Relaxed structures: Pm-3m TiIr3(110) on Ia-3 Y2O3(110)

4 cells of TiIr3(110) on 1 of Y2O3(110), with [1-1-2] along [1-1-1]; the film is strained by −2.6% and −2.6% in the plane and +1.6% along its normal. The learned potential PET-MAD placed the film on the substrate, for up to three pairs of terminations. DFT then relaxed up to 6 Å on each side of the interface, with the rest of the substrate held and the rest of the film rigid, and the same atoms of each slab alone.

The interface (60 Ir, 60 O, 20 Ti and 40 Y atoms), relaxed in r2SCAN+rVV10:
180
Lattice="9.167 0 0 -3.0557 8.6428 0 0 0 44.8" pbc="T T F"
O 0.858 4.26 6.74
O 3.828 2.338 6.804
Y 4.315 0.217 6.929
O 6.652 5.924 6.959
O 2.449 6.985 7.001
Y 1.542 2.227 7.109
Y 4.61 6.529 7.136
O 2.268 0.02 7.348
O -0.659 1.963 7.311
Y -1.24 4.171 7.283
Y 1.724 5.346 8.45
O 5.252 0.819 8.749
O 4.039 5.229 8.727
O 5.252 7.834 8.684
Y 4.409 2.998 8.839
Y -1.715 7.266 8.76
O 2.087 3.108 9.026
O 6.603 3.384 8.981
O -0.465 5.402 8.983
Y 7.477 1.26 9.087
O -0.732 8.544 10.396
O 2.057 6.441 10.471
Y 4.379 6.633 10.517
Y 4.58 0.002 10.749
O -0.462 2.312 10.663
Y -1.515 4.332 10.735
O 6.586 6.342 10.797
Y 1.736 2.026 10.966
O 4.054 2.213 10.967
O 6.852 0.077 11.059
O 6.584 3.242 12.436
O 4.05 5.587 12.444
Y -1.329 7.422 12.356
O -0.473 5.26 12.517
Y 7.838 1.361 12.6
Y 1.726 5.683 12.6
O 2.061 3.468 12.682
O 0.862 0.806 12.763
Y 4.385 3.381 12.843
O 0.861 7.841 12.755
Y 7.441 4.462 14.227
O -2.329 6.713 14.233
O 3.917 8.638 14.151
O 3.783 1.839 14.389
Y 1.528 2.161 14.471
Y 4.583 6.482 14.471
O -0.727 2.482 14.552
O 2.329 6.251 14.709
Y 1.726 8.502 14.714
O 5.25 4.326 14.79
Y 7.838 0.94 16.099
O 2.194 3.515 16.178
O -0.862 5.123 16.186
O 0.994 0.853 16.259
Y 4.385 2.96 16.342
Y -1.726 7.282 16.342
O 0.473 7.704 16.424
O 5.638 1.08 16.506
O 5.117 7.377 16.497
Y 1.329 5.542 16.585
O 5.385 4.231 17.894
O 8.173 2.119 17.975
Y 1.329 2.301 17.97
O 2.583 6.624 18.132
Y 4.583 0 18.213
Y -1.528 4.321 18.213
O 3.529 2.018 18.294
O 0.727 4.412 18.532
Y 4.782 6.342 18.456
O -2.061 6.524 18.451
O 1.001 1.251 19.906
Y 4.777 3.087 19.858
O 0.468 7.573 19.942
O 5.627 0.925 20.03
Y 7.828 1.335 20.045
Y 1.728 5.692 20.084
O 6.973 3.517 20.198
O 5.104 7.771 20.177
O 3.905 5.114 20.253
Y -1.744 7.708 20.315
O 3.751 2.339 21.709
O 0.852 4.351 21.668
Y 4.362 0.131 21.759
Y 1.514 2.17 21.944
O 6.823 6.219 21.906
Y 4.545 6.416 22.013
O 2.317 6.828 22.025
O 8.481 1.862 22.109
Y -1.379 4.193 22.142
O 2.174 0.011 22.281
O 6.457 3.174 23.421
O 3.866 5.067 23.59
Y 1.641 5.328 23.572
Y 4.371 2.998 23.796
Y -1.734 7.371 23.79
O 5.178 0.713 23.874
Y 7.415 1.19 23.884
O 5.15 7.629 23.871
O 1.961 3.039 23.967
O -0.663 5.36 24.014
Ti 4.961 0.593 25.819
Ti 1.86 2.82 25.845
Ti 4.94 7.218 25.825
Ti -1.061 4.955 25.877
Ir 3.39 5.157 25.884
Ir 0.426 0.739 25.991
Ir 6.593 2.89 26.008
Ir 0.484 7.154 25.96
Ir 4.195 2.846 27.005
Ir -1.888 7.156 27.034
Ir 7.276 0.676 27.136
Ir 2.712 0.673 27.203
Ir 1.207 5.004 27.228
Ir 5.738 5.037 27.172
Ir -0.336 2.848 27.258
Ir 2.711 7.174 27.293
Ir 4.996 0.724 28.579
Ir 1.969 2.847 28.599
Ti 6.498 2.874 28.595
Ir -1.122 5.041 28.58
Ti 3.505 4.991 28.61
Ir 5.023 7.189 28.585
Ti 0.421 0.684 28.67
Ti 0.401 7.189 28.656
Ir 2.715 0.703 29.976
Ir 7.287 0.707 29.984
Ir -0.35 2.87 29.979
Ir 4.236 2.858 30.002
Ir 1.183 5.019 29.991
Ir 5.765 5.026 29.97
Ir -1.878 7.176 30.001
Ir 2.717 7.19 29.985
Ir 0.422 0.708 31.359
Ti 5.007 0.708 31.359
Ti 1.951 2.868 31.359
Ir 6.533 2.868 31.359
Ti -1.104 5.029 31.359
Ir 3.478 5.029 31.359
Ir 0.422 7.19 31.359
Ti 5.007 7.19 31.359
Ir 2.715 0.709 32.738
Ir 7.3 0.708 32.739
Ir -0.341 2.869 32.738
Ir 4.244 2.869 32.739
Ir 1.188 5.029 32.739
Ir 5.771 5.03 32.738
Ir -1.867 7.19 32.739
Ir 2.715 7.191 32.738
Ti 0.423 0.709 34.109
Ir 5.007 0.707 34.1
Ir 1.951 2.868 34.1
Ti 6.534 2.869 34.109
Ir -1.104 5.029 34.1
Ti 3.479 5.03 34.109
Ti 0.423 7.191 34.109
Ir 5.007 7.189 34.1
Ir 2.717 0.71 35.48
Ir 7.3 0.706 35.481
Ir -0.339 2.87 35.48
Ir 4.244 2.867 35.481
Ir 1.188 5.028 35.481
Ir 5.773 5.031 35.48
Ir -1.867 7.188 35.481
Ir 2.717 7.192 35.48
Ti 5.01 0.71 36.849
Ti 1.954 2.871 36.849
Ti -1.101 5.032 36.849
Ti 5.01 7.192 36.849
Ir 0.426 0.709 36.875
Ir 6.538 2.869 36.875
Ir 3.482 5.03 36.875
Ir 0.426 7.191 36.875
Ir 2.737 0.732 38.134
Ir 7.284 0.683 38.136
Ir 4.228 2.843 38.136
Ir -0.318 2.893 38.134
Ir 1.172 5.004 38.136
Ir 5.793 5.054 38.134
Ir -1.883 7.165 38.136
Ir 2.737 7.214 38.134

The strained slab of Pm-3m TiIr3(110) alone (60 Ir and 20 Ti atoms), relaxed in r2SCAN+rVV10:
80
Lattice="9.167 0 0 -3.0557 8.6428 0 0 0 25.6" pbc="T T F"
Ir 0.507 0.754 6.704
Ir 6.619 2.915 6.704
Ir 3.563 5.075 6.704
Ir 0.508 7.236 6.704
Ti 5.091 0.755 6.754
Ti 2.036 2.915 6.754
Ti -1.02 5.076 6.754
Ti 5.091 7.237 6.754
Ir 2.796 0.75 7.929
Ir 7.386 0.759 7.93
Ir -0.26 2.91 7.93
Ir 4.33 2.919 7.93
Ir 1.275 5.08 7.93
Ir 5.852 5.071 7.929
Ir -1.781 7.241 7.93
Ir 2.796 7.232 7.929
Ir 5.091 0.754 9.326
Ir 2.035 2.915 9.326
Ir -1.02 5.076 9.326
Ir 5.091 7.236 9.326
Ti 0.508 0.754 9.391
Ti 6.619 2.915 9.391
Ti 3.563 5.076 9.391
Ti 0.508 7.236 9.391
Ir 2.802 0.758 10.75
Ir 7.38 0.751 10.75
Ir -0.254 2.918 10.75
Ir 4.325 2.911 10.75
Ir 1.269 5.072 10.75
Ir 5.858 5.079 10.75
Ir -1.787 7.233 10.75
Ir 2.802 7.24 10.75
Ir 0.507 0.754 12.125
Ti 5.092 0.754 12.125
Ti 2.036 2.915 12.125
Ir 6.618 2.915 12.125
Ti -1.019 5.075 12.125
Ir 3.562 5.075 12.125
Ir 0.507 7.236 12.125
Ti 5.092 7.236 12.125
Ir 2.8 0.755 13.504
Ir 7.385 0.754 13.505
Ir -0.256 2.916 13.504
Ir 4.329 2.915 13.505
Ir 1.273 5.076 13.505
Ir 5.856 5.077 13.504
Ir -1.782 7.236 13.505
Ir 2.8 7.237 13.504
Ti 0.508 0.755 14.875
Ir 5.092 0.754 14.866
Ir 2.036 2.914 14.866
Ti 6.619 2.916 14.875
Ir -1.019 5.075 14.866
Ti 3.564 5.077 14.875
Ti 0.508 7.237 14.875
Ir 5.092 7.236 14.866
Ir 2.802 0.756 16.246
Ir 7.385 0.753 16.247
Ir -0.254 2.917 16.246
Ir 4.329 2.913 16.247
Ir 1.273 5.074 16.247
Ir 5.858 5.077 16.246
Ir -1.782 7.235 16.247
Ir 2.802 7.238 16.246
Ir 0.511 0.755 17.641
Ti 5.095 0.757 17.615
Ti 2.039 2.917 17.615
Ir 6.623 2.916 17.641
Ti -1.016 5.078 17.615
Ir 3.567 5.076 17.641
Ir 0.511 7.237 17.641
Ti 5.095 7.239 17.615
Ir 7.369 0.729 18.902
Ir 2.822 0.779 18.9
Ir -0.234 2.939 18.9
Ir 4.313 2.89 18.902
Ir 1.257 5.05 18.902
Ir 5.878 5.1 18.9
Ir -1.798 7.211 18.902
Ir 2.822 7.261 18.9

The interface (60 Ir, 60 O, 20 Ti and 40 Y atoms), relaxed in r2SCAN+rVV10:
180
Lattice="9.167 0 0 -3.0557 8.6428 0 0 0 44.8" pbc="T T F"
O 5.155 0.825 6.755
Y 1.737 5.123 6.802
O 3.927 5.138 6.842
O 5.423 8.007 6.768
Y 4.38 2.929 7.003
O -0.431 5.522 6.964
Y -1.753 7.263 7.016
O 2.05 3.072 7.088
Y 7.308 1.183 7.176
O 6.492 3.27 7.15
Y 4.395 6.605 8.38
O -0.757 8.548 8.38
O 2.039 6.404 8.511
Y -1.496 4.283 8.631
O -0.489 2.272 8.665
Y 1.501 8.625 8.698
O 6.604 6.33 8.787
O 6.793 0.095 9.034
Y 1.686 2.013 8.983
O 4.019 2.173 9.026
O 6.594 3.25 10.445
O 4.067 5.609 10.424
Y -1.328 7.403 10.397
O -0.473 5.261 10.528
Y 7.82 1.367 10.608
Y 1.728 5.679 10.627
O 2.052 3.471 10.694
O 0.85 0.788 10.783
Y 4.398 3.394 10.848
O 0.835 7.836 10.77
Y 7.441 4.462 12.233
O -2.329 6.713 12.239
O 3.917 8.638 12.158
O 3.783 1.839 12.395
Y 1.528 2.161 12.477
Y 4.583 6.482 12.477
O -0.727 2.482 12.558
O 2.329 6.251 12.715
Y 1.726 8.502 12.72
O 5.25 4.326 12.796
Y 7.838 0.94 14.105
O 2.194 3.515 14.184
O -0.862 5.123 14.193
O 0.994 0.853 14.265
Y 4.385 2.96 14.348
Y -1.726 7.282 14.348
O 0.473 7.704 14.431
O 5.638 1.08 14.512
O 5.117 7.377 14.503
Y 1.329 5.542 14.591
O 5.385 4.231 15.9
O 8.173 2.119 15.981
Y 1.329 2.301 15.976
O 2.583 6.624 16.138
Y 4.583 0 16.219
Y -1.528 4.321 16.219
O 3.529 2.018 16.3
O 0.727 4.412 16.538
Y 4.782 6.342 16.462
O -2.061 6.524 16.457
Y 4.782 3.101 17.847
O 0.994 1.265 17.935
O 0.473 7.563 17.927
O 5.638 0.939 18.008
Y 7.838 1.361 18.09
Y 1.726 5.683 18.09
O 6.973 3.52 18.246
O 5.117 7.789 18.173
O 3.917 5.128 18.254
Y -1.726 7.703 18.334
Y 4.375 0.143 19.728
O 3.786 2.394 19.729
O 0.853 4.33 19.65
O 6.844 6.159 19.891
Y 1.531 2.162 19.952
Y 4.591 6.478 19.964
O 2.338 6.813 20.047
O 8.436 1.916 20.193
Y -1.321 4.181 20.192
O -0.876 8.638 20.228
Y 1.735 5.297 21.621
O 5.236 0.824 21.711
O 5.257 7.79 21.74
Y 4.378 2.98 21.839
O 4.071 5.188 21.758
O 6.578 3.394 21.907
Y -1.697 7.295 21.856
O 2.087 3.104 21.958
O -0.487 5.385 22.037
Y 7.432 1.193 22.063
O 2.42 0.101 23.042
O -0.453 2.325 23.425
O 2.136 6.547 23.4
Y 4.402 6.592 23.482
Y 7.616 4.267 23.631
Y 1.459 8.608 23.685
Y 1.656 1.959 23.777
O 6.708 6.415 23.922
O 6.869 0.116 24.012
O 4.016 2.303 23.958
Ti 4.114 2.499 25.83
Ti -2.089 6.824 25.794
Ti 7.128 0.365 25.862
Ir -0.549 2.549 25.871
Ir 5.553 4.629 25.95
Ir 2.585 6.671 25.919
Ir 2.507 0.251 26.032
Ti 1.039 4.667 26.08
Ir 4.855 0.299 27.095
Ir 1.794 2.477 27.118
Ir 0.223 0.328 27.166
Ir 6.355 2.49 27.211
Ir -1.309 4.666 27.155
Ir 0.243 6.797 27.209
Ir 4.821 6.799 27.187
Ir 3.333 4.616 27.285
Ti 2.532 0.319 28.637
Ir 7.109 0.313 28.593
Ir 4.065 2.449 28.596
Ti -0.513 2.472 28.551
Ir 1.002 4.623 28.598
Ir -2.055 6.802 28.577
Ti 2.525 6.807 28.587
Ti 5.603 4.63 28.678
Ir 0.237 0.315 29.968
Ir 4.832 0.307 29.985
Ir 1.77 2.467 29.987
Ir 6.36 2.463 29.975
Ir -1.284 4.635 29.984
Ir 3.295 4.624 29.989
Ir 0.241 6.79 29.979
Ir 4.826 6.798 29.982
Ir 2.53 0.306 31.357
Ti 7.116 0.306 31.357
Ir -0.525 2.467 31.357
Ti 4.06 2.467 31.357
Ti 1.004 4.627 31.357
Ir 5.586 4.627 31.357
Ti -2.051 6.788 31.357
Ir 2.53 6.788 31.357
Ir 0.241 0.306 32.737
Ir 4.824 0.307 32.735
Ir 1.768 2.468 32.735
Ir 6.353 2.467 32.737
Ir -1.288 4.628 32.735
Ir 3.297 4.628 32.737
Ir 0.241 6.788 32.737
Ir 4.824 6.789 32.735
Ti 2.532 0.307 34.107
Ir 7.116 0.305 34.098
Ti -0.524 2.468 34.107
Ir 4.06 2.466 34.098
Ir 1.004 4.627 34.098
Ti 5.587 4.628 34.107
Ir -2.051 6.787 34.098
Ti 2.532 6.789 34.107
Ir 0.241 0.305 35.479
Ir 4.826 0.308 35.478
Ir 1.77 2.468 35.478
Ir 6.353 2.465 35.479
Ir -1.286 4.629 35.478
Ir 3.297 4.626 35.479
Ir 0.241 6.787 35.479
Ir 4.826 6.79 35.478
Ti 7.119 0.308 36.846
Ti 4.063 2.469 36.846
Ti 1.007 4.63 36.846
Ti -2.048 6.79 36.846
Ir 2.535 0.307 36.872
Ir -0.521 2.467 36.872
Ir 5.591 4.628 36.872
Ir 2.535 6.789 36.872
Ir 0.225 0.281 38.133
Ir 4.846 0.33 38.132
Ir 6.336 2.442 38.133
Ir 1.79 2.491 38.132
Ir 3.281 4.602 38.133
Ir -1.266 4.652 38.132
Ir 0.225 6.763 38.133
Ir 4.846 6.813 38.132

The interface (60 Ir, 60 O, 20 Ti and 40 Y atoms), relaxed in r2SCAN+rVV10:
180
Lattice="9.167 0 0 -3.0557 8.6428 0 0 0 44.8" pbc="T T F"
O 0.858 4.26 6.705
O 3.828 2.338 6.768
Y 4.315 0.217 6.894
O 6.652 5.924 6.923
O 2.449 6.985 6.966
Y 1.542 2.227 7.073
Y 4.61 6.529 7.1
Y -1.24 4.171 7.247
O 2.268 0.02 7.312
O -0.659 1.963 7.275
Y 1.724 5.346 8.414
O 5.252 7.834 8.649
O 5.252 0.819 8.713
O 4.039 5.229 8.691
Y -1.715 7.266 8.724
Y 4.409 2.998 8.804
O 6.603 3.384 8.946
O -0.465 5.402 8.947
O 2.087 3.108 8.991
Y 7.477 1.26 9.052
O 2.057 6.441 10.436
O -0.732 8.544 10.361
Y 4.379 6.633 10.481
O -0.462 2.312 10.627
Y 4.58 0.002 10.714
Y -1.515 4.332 10.699
O 6.586 6.342 10.762
Y 1.736 2.026 10.931
O 4.054 2.213 10.932
O 6.852 0.077 11.023
Y -1.329 7.422 12.321
O 6.584 3.242 12.4
O 4.05 5.587 12.409
O -0.473 5.26 12.482
Y 7.838 1.361 12.564
O 2.061 3.468 12.646
Y 1.726 5.683 12.564
O 0.862 0.806 12.728
O 0.861 7.841 12.719
Y 4.385 3.381 12.807
O 3.917 8.638 14.116
Y 7.441 4.462 14.192
O -2.329 6.713 14.197
O 3.783 1.839 14.354
Y 1.528 2.161 14.435
Y 4.583 6.482 14.435
O -0.727 2.482 14.517
O 2.329 6.251 14.673
Y 1.726 8.502 14.678
O 5.25 4.326 14.755
Y 7.838 0.94 16.063
O 2.194 3.515 16.143
O 0.994 0.853 16.224
O -0.862 5.123 16.151
Y 4.385 2.96 16.306
Y -1.726 7.282 16.306
O 0.473 7.704 16.389
O 5.638 1.08 16.47
Y 1.329 5.542 16.55
O 5.117 7.377 16.462
O 8.173 2.119 17.94
Y 1.329 2.301 17.934
O 5.385 4.231 17.858
O 2.583 6.624 18.096
Y 4.583 0 18.178
Y -1.528 4.321 18.178
O 3.529 2.018 18.259
Y 4.782 6.342 18.421
O -2.061 6.524 18.416
O 0.727 4.412 18.497
Y 4.785 3.092 19.805
O 1.001 1.249 19.874
O 0.476 7.569 19.904
O 5.638 0.925 19.975
Y 7.833 1.343 20.022
Y 1.731 5.69 20.054
O 5.108 7.777 20.143
O 6.97 3.516 20.188
O 3.911 5.114 20.216
Y -1.731 7.7 20.281
O 0.871 4.344 21.62
Y 4.4 0.128 21.711
O 3.806 2.372 21.68
O 6.835 6.196 21.839
Y 1.545 2.179 21.882
Y 4.568 6.438 21.958
O 2.329 6.802 22.012
O 8.471 1.912 22.103
Y -1.335 4.189 22.136
O 2.199 0.024 22.257
O 5.322 0.825 23.648
Y 1.688 5.298 23.579
O 6.61 3.322 23.724
O 3.984 5.136 23.67
Y -1.719 7.352 23.748
O 5.248 7.741 23.652
Y 4.38 2.94 23.798
O 2.066 3.095 23.817
O -0.532 5.476 23.8
Y 7.495 1.157 23.912
Ir 5.222 0.9 25.812
Ir 6.764 3.254 25.804
Ir -0.803 5.301 25.837
Ir 3.816 5.33 25.769
Ir 5.221 7.503 25.794
Ir 0.732 1.035 25.88
Ir 2.131 3.114 25.859
Ir 0.69 7.534 25.894
Ir 7.546 1.039 27.099
Ir 4.48 3.142 27.098
Ir 1.484 5.332 27.096
Ir -1.624 7.476 27.115
Ti 2.973 1.008 27.222
Ti -0.124 3.187 27.197
Ti 6.035 5.332 27.175
Ti 3.009 7.458 27.184
Ir 0.665 0.996 28.547
Ir 5.262 0.998 28.518
Ir 2.203 3.165 28.548
Ir 6.776 3.165 28.515
Ir -0.848 5.323 28.521
Ir 3.739 5.316 28.503
Ir 0.676 7.471 28.544
Ir 5.255 7.487 28.499
Ir 2.974 1.006 29.914
Ti 7.548 1.007 29.91
Ir -0.09 3.171 29.908
Ti 4.499 3.165 29.901
Ti 1.449 5.322 29.908
Ir 6.027 5.329 29.9
Ti -1.617 7.483 29.912
Ir 2.978 7.487 29.904
Ir 0.68 1.004 31.295
Ir 5.262 1.005 31.294
Ir 2.206 3.166 31.294
Ir 6.791 3.165 31.295
Ir -0.849 5.327 31.294
Ir 3.735 5.326 31.295
Ir 0.679 7.486 31.295
Ir 5.262 7.487 31.294
Ti 2.97 1.004 32.673
Ir 7.552 1.004 32.674
Ti -0.085 3.165 32.673
Ir 4.497 3.165 32.674
Ir 1.441 5.325 32.674
Ti 6.026 5.325 32.673
Ir -1.615 7.486 32.674
Ti 2.97 7.486 32.673
Ir 0.682 1.009 34.043
Ir 5.261 1.001 34.044
Ir 2.205 3.162 34.044
Ir 6.794 3.17 34.043
Ir -0.85 5.323 34.044
Ir 3.738 5.33 34.043
Ir 0.682 7.491 34.043
Ir 5.261 7.483 34.044
Ir 2.971 1.005 35.449
Ti 7.554 1.005 35.417
Ir -0.085 3.166 35.449
Ti 4.498 3.166 35.417
Ti 1.443 5.327 35.417
Ir 6.026 5.326 35.449
Ti -1.613 7.487 35.417
Ir 2.971 7.487 35.449
Ir 0.675 0.997 36.832
Ir 5.27 1.012 36.832
Ir 2.214 3.173 36.832
Ir 6.786 3.158 36.832
Ir -0.842 5.333 36.832
Ir 3.73 5.319 36.832
Ir 0.675 7.479 36.832
Ir 5.27 7.494 36.832
Ti 2.973 1.004 38.019
Ti -0.082 3.164 38.019
Ti 6.029 5.325 38.019
Ti 2.973 7.486 38.019
Ir 7.554 1.004 38.098
Ir 4.498 3.164 38.098
Ir 1.443 5.325 38.098
Ir -1.613 7.486 38.098

The strained slab of Pm-3m TiIr3(110) alone (60 Ir and 20 Ti atoms), relaxed in r2SCAN+rVV10:
80
Lattice="9.167 0 0 -3.0557 8.6428 0 0 0 25.6" pbc="T T F"
Ir 0.692 1.026 6.696
Ir 5.228 0.959 6.696
Ir 2.172 3.12 6.696
Ir 6.803 3.187 6.696
Ir -0.884 5.281 6.696
Ir 3.747 5.347 6.696
Ir 5.228 7.441 6.696
Ir 0.692 7.508 6.696
Ir 7.543 0.992 7.924
Ir 4.487 3.153 7.924
Ir 1.432 5.314 7.924
Ir -1.624 7.474 7.924
Ti 2.96 0.993 7.969
Ti -0.096 3.153 7.969
Ti 6.015 5.314 7.969
Ti 2.96 7.475 7.969
Ir 0.664 0.988 9.347
Ir 5.255 0.997 9.348
Ir 6.776 3.148 9.347
Ir 2.199 3.158 9.348
Ir -0.857 5.319 9.348
Ir 3.72 5.309 9.347
Ir 0.664 7.47 9.347
Ir 5.255 7.479 9.348
Ir 2.959 0.992 10.727
Ti 7.543 0.992 10.738
Ir -0.096 3.153 10.727
Ti 4.487 3.153 10.738
Ti 1.432 5.314 10.738
Ir 6.015 5.314 10.727
Ti -1.624 7.474 10.738
Ir 2.959 7.474 10.727
Ir 0.668 0.992 12.098
Ir 5.251 0.993 12.097
Ir 2.195 3.154 12.097
Ir 6.78 3.153 12.098
Ir -0.861 5.314 12.097
Ir 3.724 5.314 12.098
Ir 0.668 7.474 12.098
Ir 5.251 7.475 12.097
Ti 2.959 0.992 13.477
Ir 7.541 0.992 13.477
Ti -0.097 3.152 13.477
Ir 4.485 3.152 13.477
Ir 1.43 5.313 13.477
Ti 6.015 5.313 13.477
Ir -1.626 7.474 13.477
Ti 2.959 7.474 13.477
Ir 0.671 0.997 14.846
Ir 5.25 0.989 14.847
Ir 2.194 3.15 14.847
Ir 6.782 3.157 14.846
Ir -0.861 5.31 14.847
Ir 3.727 5.318 14.846
Ir 0.671 7.479 14.846
Ir 5.25 7.471 14.847
Ti 7.543 0.993 16.22
Ti 4.487 3.154 16.22
Ti 1.432 5.314 16.22
Ti -1.624 7.475 16.22
Ir 2.959 0.992 16.253
Ir -0.096 3.153 16.253
Ir 6.015 5.314 16.253
Ir 2.959 7.475 16.253
Ir 0.663 0.985 17.635
Ir 5.258 1 17.635
Ir 6.775 3.146 17.635
Ir 2.203 3.16 17.635
Ir -0.853 5.321 17.635
Ir 3.719 5.306 17.635
Ir 0.663 7.467 17.635
Ir 5.258 7.482 17.635
Ti 2.962 0.991 18.823
Ti -0.094 3.152 18.823
Ti 6.018 5.313 18.823
Ti 2.962 7.473 18.823
Ir 7.543 0.992 18.901
Ir 4.487 3.152 18.901
Ir 1.431 5.313 18.901
Ir -1.624 7.474 18.901
